Relaxed structures: P63/mmc Re(10-11) on Ia-3 Sc2O3(110)

5 cells of Re(10-11) on 1 of Sc2O3(110), with [1-543] along [1-1-1]; the film is strained by +1.2% and −2.5% in the plane and +0.9% along its normal. The learned potential PET-MAD placed the film on the substrate, for up to three pairs of terminations. DFT then relaxed up to 6 Å on each side of the interface, with the rest of the substrate held and the rest of the film rigid, and the same atoms of each slab alone.

The interface (O72Re60Sc48), relaxed in r2SCAN+rVV10:
180
Lattice="8.5228 0 0 -2.8409 8.0354 0 0 0 46.08" pbc="T T F"
O 5.066 3.939 6.924
O 7.678 1.97 7.005
O 2.603 6.439 7.139
O 3.161 1.71 7.157
Sc 1.154 2.233 7.178
Sc 7.046 3.997 7.347
Sc 1.405 8.003 7.36
O 0.702 4.106 7.486
Sc 4.493 5.791 7.512
O -1.932 6.009 7.507
Sc 4.391 2.844 8.517
O 5.226 0.878 8.811
O 0.933 1.186 8.833
Sc 1.641 5.304 8.827
O 0.416 7.025 8.752
Sc 7.297 1.265 8.91
O 6.461 3.25 9.114
O 3.645 4.728 9.056
O 4.749 7.262 9.07
Sc -1.66 7.117 9.16
O 0.826 4.019 10.317
O 3.503 2.229 10.391
Sc 4.036 0.143 10.454
O 6.346 5.679 10.601
Sc 1.421 2.01 10.691
Sc 4.25 6.023 10.675
O 2.167 6.352 10.715
O 7.85 1.783 10.916
Sc -1.213 3.865 10.915
O -0.802 8.019 10.986
Sc 1.623 4.879 12.138
O 4.864 0.724 12.228
O 4.864 7.308 12.222
O 3.78 4.787 12.296
Sc 4.059 2.727 12.386
Sc -1.623 6.744 12.386
O 1.902 2.818 12.545
O 6.095 3.15 12.476
O -0.413 5.013 12.55
Sc 6.9 1.148 12.634
O -0.671 7.935 13.804
O 1.902 5.987 13.877
Sc 4.059 6.17 13.878
Sc 4.261 0 14.126
O -0.413 2.155 14.052
Sc -1.421 4.018 14.126
O 6.095 5.88 14.2
O 6.353 0.101 14.448
Sc 1.623 1.865 14.374
O 3.78 2.048 14.374
Sc -1.218 6.888 15.617
O 6.095 3.023 15.702
O 3.78 5.217 15.707
O -0.413 4.885 15.776
Sc 7.305 1.291 15.866
Sc 1.623 5.309 15.866
O 0.818 0.727 16.029
O 1.902 3.248 15.955
O 0.818 7.311 16.024
Sc 4.059 3.157 16.114
O 3.659 8.032 17.283
Sc 6.9 4.161 17.357
O -2.17 6.255 17.357
O 3.512 1.679 17.532
Sc 1.421 2.009 17.605
Sc 4.261 6.027 17.605
O -0.671 2.338 17.679
O 4.864 4.021 17.927
O 2.17 5.798 17.854
Sc 1.623 7.892 17.854
Sc 7.305 0.861 19.097
O 2.023 3.291 19.181
O -0.818 4.742 19.187
O 0.939 0.77 19.255
Sc 4.059 2.727 19.345
Sc -1.623 6.744 19.345
O 0.413 7.168 19.435
O 5.269 0.995 19.509
O 4.743 6.836 19.503
Sc 1.218 5.165 19.593
O 7.584 1.969 20.836
Sc 1.218 2.152 20.836
O 5.01 3.917 20.763
O 2.428 6.173 21.011
Sc 4.261 0 21.085
Sc -1.421 4.018 21.085
O 3.254 1.862 21.158
Sc 4.464 5.883 21.333
O -1.902 6.066 21.333
O 0.671 4.119 21.407
O 0.937 1.152 22.625
Sc 4.476 2.869 22.552
O 5.274 0.853 22.729
O 0.404 7.035 22.665
Sc 7.299 1.273 22.783
Sc 1.639 5.309 22.817
O 4.742 7.249 22.933
O 6.503 3.301 22.972
O 3.666 4.742 22.997
Sc -1.646 7.149 23.071
O 3.483 2.188 24.207
O 0.845 4.011 24.224
Sc 4.023 0.118 24.305
Sc 1.415 1.991 24.498
O 6.329 5.697 24.53
Sc 4.241 6.007 24.631
O 2.18 6.378 24.624
O 7.863 1.786 24.725
Sc -1.21 3.876 24.82
O -0.844 8.023 24.896
Sc 1.678 4.864 26.007
Sc 4.063 2.77 26.138
O 4.741 0.764 26.179
O 3.713 4.753 26.204
O 4.797 7.32 26.207
Sc 6.78 1.179 26.32
O 1.942 2.748 26.329
O 6.098 3.112 26.311
Sc -1.626 6.763 26.284
O -0.345 5.035 26.384
Re 4.273 0.649 28.199
Re 4.305 7.187 28.233
Re 2.025 2.249 28.267
Re -0.144 4.466 28.352
Re 3.547 4.458 28.644
Re 5.952 2.873 28.654
Re 6.013 5.426 28.724
Re -0.309 1.444 28.873
Re 1.679 6.295 28.875
Re -0.858 7.77 28.869
Re 3.914 2.421 30.295
Re 6.109 0.71 30.355
Re 1.581 3.98 30.417
Re -0.58 5.648 30.6
Re 5.595 7.315 30.581
Re 1.469 1.403 30.935
Re -0.908 2.96 30.86
Re 5.39 4.55 30.903
Re 3.17 6.123 30.912
Re 0.851 7.831 30.927
Re 7.893 0.931 32.605
Re 5.632 2.464 32.593
Re 3.359 4.072 32.616
Re 1.137 5.71 32.635
Re -1.185 7.32 32.676
Re 3.202 1.45 32.988
Re 0.912 3.07 32.989
Re -1.362 4.652 32.999
Re 4.9 6.263 33.008
Re 2.649 7.879 32.986
Re 1.17 0.99 34.729
Re 7.42 2.597 34.729
Re 5.147 4.204 34.729
Re 2.874 5.811 34.729
Re 0.602 7.418 34.729
Re 4.973 1.544 35.093
Re 2.7 3.151 35.093
Re 0.427 4.759 35.093
Re -1.845 6.366 35.093
Re 4.405 7.973 35.093
Re 2.926 1.063 36.907
Re 0.654 2.67 36.907
Re 6.904 4.277 36.907
Re 4.631 5.884 36.907
Re 2.358 7.491 36.907
Re 0.483 0.015 37.216
Re 6.733 1.622 37.216
Re 4.46 3.229 37.216
Re 2.188 4.836 37.216
Re -0.085 6.443 37.216
Re 4.716 1.18 38.937
Re 2.443 2.787 38.937
Re 0.17 4.394 38.937
Re -2.102 6.001 38.937
Re 4.148 7.609 38.937
Re 2.26 0.113 39.224
Re -0.013 1.72 39.224
Re 6.237 3.327 39.224
Re 3.964 4.934 39.224
Re 1.691 6.541 39.224

The strained slab of P63/mmc Re(10-11) alone (Re60), relaxed in r2SCAN+rVV10:
60
Lattice="8.5228 0 0 -2.8409 8.0354 0 0 0 24" pbc="T T F"
Re 4.323 0.89 6.622
Re 2.034 2.204 6.624
Re -0.013 4.197 6.619
Re 5.957 5.446 6.623
Re 3.971 7.188 6.622
Re -0.388 1.415 6.886
Re 6.016 2.902 6.889
Re 3.51 4.503 6.929
Re 1.482 6.29 6.874
Re -0.894 7.621 6.934
Re 6.15 0.849 8.691
Re 3.902 2.488 8.681
Re 1.598 4.073 8.694
Re -0.658 5.67 8.692
Re 5.602 7.311 8.68
Re 1.465 1.447 8.956
Re -0.83 3.034 8.962
Re 5.433 4.667 8.955
Re 3.174 6.265 8.975
Re 0.885 7.886 8.974
Re 7.926 0.961 10.783
Re 5.663 2.561 10.783
Re 3.381 4.174 10.794
Re 1.113 5.779 10.789
Re -1.157 7.382 10.795
Re 3.206 1.506 11.123
Re 0.933 3.119 11.127
Re -1.337 4.723 11.127
Re 4.909 6.328 11.124
Re 2.644 7.944 11.125
Re 1.184 1.06 12.871
Re 7.434 2.667 12.871
Re 5.162 4.274 12.871
Re 2.889 5.881 12.871
Re 0.616 7.488 12.871
Re 7.26 0.007 13.236
Re 4.987 1.614 13.236
Re 2.715 3.221 13.236
Re 0.442 4.829 13.236
Re -1.831 6.436 13.236
Re 2.941 1.133 15.05
Re 0.668 2.74 15.05
Re 6.918 4.347 15.05
Re 4.646 5.954 15.05
Re 2.373 7.561 15.05
Re 0.497 0.085 15.358
Re 6.748 1.692 15.358
Re 4.475 3.299 15.358
Re 2.202 4.906 15.358
Re -0.071 6.513 15.358
Re 4.73 1.25 17.08
Re 2.458 2.857 17.08
Re 0.185 4.464 17.08
Re -2.088 6.071 17.08
Re 4.162 7.678 17.08
Re 2.274 0.183 17.366
Re 0.001 1.79 17.366
Re 6.251 3.397 17.366
Re 3.979 5.004 17.366
Re 1.706 6.611 17.366

The interface (O72Re60Sc48), relaxed in r2SCAN+rVV10:
180
Lattice="8.5228 0 0 -2.8409 8.0354 0 0 0 46.08" pbc="T T F"
O 0.885 1.275 7.046
O 0.315 6.831 7.04
O 5.252 0.991 7.13
Sc 4.626 2.942 7.162
O 3.568 4.7 7.203
Sc 7.327 1.28 7.347
Sc 1.642 5.369 7.323
O 6.525 3.292 7.359
O 4.826 7.355 7.402
Sc -1.615 7.319 7.49
Sc 4.08 0.155 8.544
O 0.819 4.048 8.526
O 3.53 2.274 8.684
Sc 1.431 2.044 8.849
O 6.374 5.714 8.834
Sc 4.32 6.022 8.785
O 2.201 6.366 8.952
Sc -1.215 3.912 9.145
O 2.016 0.049 9.205
O -0.637 1.825 9.214
O 4.854 0.717 10.446
Sc 1.647 4.875 10.416
O 3.778 4.79 10.533
O 4.861 7.302 10.463
Sc -1.639 6.75 10.634
Sc 4.061 2.735 10.659
O 6.09 3.157 10.717
O 1.902 2.85 10.792
O -0.4 5.02 10.792
Sc 6.887 1.134 10.884
O -0.671 7.935 12.028
O 1.902 5.987 12.102
Sc 4.059 6.17 12.102
O -0.413 2.155 12.277
Sc 4.261 0 12.351
Sc -1.421 4.018 12.351
O 6.095 5.88 12.424
Sc 1.623 1.865 12.599
O 3.78 2.048 12.599
O 6.353 0.101 12.673
Sc -1.218 6.888 13.842
O 6.095 3.023 13.927
O 3.78 5.217 13.932
O -0.413 4.885 14
Sc 7.305 1.291 14.09
Sc 1.623 5.309 14.09
O 1.902 3.248 14.18
O 0.818 7.311 14.249
O 0.818 0.727 14.254
Sc 4.059 3.157 14.338
O 3.659 8.032 15.508
Sc 6.9 4.161 15.582
O -2.17 6.255 15.582
O 3.512 1.679 15.756
Sc 1.421 2.009 15.83
Sc 4.261 6.027 15.83
O -0.671 2.338 15.904
O 2.17 5.798 16.078
Sc 1.623 7.892 16.078
O 4.864 4.021 16.152
Sc 7.305 0.861 17.321
O 2.023 3.291 17.406
O -0.818 4.742 17.411
O 0.939 0.77 17.48
Sc 4.059 2.727 17.57
Sc -1.623 6.744 17.57
O 5.269 0.995 17.733
O 4.743 6.836 17.728
O 0.413 7.168 17.66
Sc 1.218 5.165 17.818
O 5.01 3.917 18.987
O 7.584 1.969 19.061
Sc 1.218 2.152 19.061
O 2.428 6.173 19.236
Sc 4.261 0 19.309
Sc -1.421 4.018 19.309
O 3.254 1.862 19.383
O 0.671 4.119 19.631
Sc 4.464 5.883 19.558
O -1.902 6.066 19.558
Sc 4.464 2.87 20.801
O 0.939 1.2 20.891
O 0.413 7.04 20.885
O 5.269 0.867 20.959
Sc 7.305 1.291 21.049
Sc 1.623 5.309 21.049
O 4.743 7.266 21.139
O 6.5 3.294 21.207
O 3.659 4.745 21.213
Sc -1.623 7.174 21.297
Sc 4.051 0.151 22.528
O 3.52 2.235 22.516
O 0.807 4.024 22.454
O 6.355 5.7 22.721
Sc 1.43 2.01 22.753
Sc 4.262 6.029 22.769
O 2.164 6.362 22.854
O 7.86 1.785 23.019
Sc -1.213 3.874 23.024
O 2.012 0.007 23.159
Sc 1.63 4.873 24.248
O 4.868 0.753 24.319
O 3.769 4.789 24.375
O 4.856 7.295 24.351
Sc 4.108 2.759 24.518
O 1.958 2.847 24.587
O 6.145 3.149 24.636
Sc -1.658 6.715 24.576
O -0.404 5.026 24.68
Sc 6.923 1.132 24.77
O 1.885 5.985 25.999
Sc 4.02 6.166 25.958
O -0.342 1.982 26.108
O -0.683 7.849 26.055
Sc -1.333 4.03 26.234
Sc 1.421 8.012 26.152
Sc 1.678 1.829 26.287
O 5.985 5.761 26.31
O 6.297 0.071 26.529
O 3.799 2.041 26.493
Re 1.672 5.525 27.989
Re -0.816 7.362 28.099
Re -0.298 1.059 28.252
Re 3.741 4.008 28.347
Re 6.066 2.594 28.453
Re 5.444 5.974 28.506
Re 3.624 1.437 28.614
Re 3.089 7.815 28.599
Re 1.25 3.016 28.794
Re -0.655 4.866 28.885
Re 0.962 7.261 30.112
Re 1.61 0.902 30.273
Re 3.292 5.748 30.257
Re 5.605 4.164 30.414
Re -0.719 2.508 30.466
Re 4.807 7.888 30.598
Re 5.369 1.419 30.669
Re 3.156 3.068 30.719
Re -1.504 6.348 30.789
Re 0.938 4.723 30.859
Re 2.771 7.423 32.443
Re 3.357 0.945 32.456
Re 1.102 2.57 32.496
Re -1.198 4.211 32.537
Re 5.005 5.817 32.51
Re 7.14 1.516 32.835
Re 4.886 3.138 32.832
Re 0.329 6.398 32.846
Re -1.952 7.99 32.828
Re 2.627 4.755 32.883
Re 5.124 1.093 34.582
Re 2.851 2.7 34.582
Re 0.578 4.308 34.582
Re -1.695 5.915 34.582
Re 4.555 7.522 34.582
Re 2.676 0.041 34.947
Re 0.404 1.648 34.947
Re 6.654 3.255 34.947
Re 4.381 4.862 34.947
Re 2.108 6.469 34.947
Re 6.88 1.166 36.761
Re 4.607 2.773 36.761
Re 2.335 4.38 36.761
Re 0.062 5.987 36.761
Re -2.211 7.594 36.761
Re 4.437 0.118 37.07
Re 2.164 1.725 37.07
Re -0.109 3.332 37.07
Re 6.141 4.939 37.07
Re 3.869 6.546 37.07
Re 0.147 1.284 38.791
Re 6.397 2.891 38.791
Re 4.124 4.498 38.791
Re 1.851 6.105 38.791
Re -0.421 7.712 38.791
Re 6.213 0.216 39.078
Re 3.941 1.823 39.078
Re 1.668 3.43 39.078
Re -0.605 5.037 39.078
Re 5.645 6.644 39.078
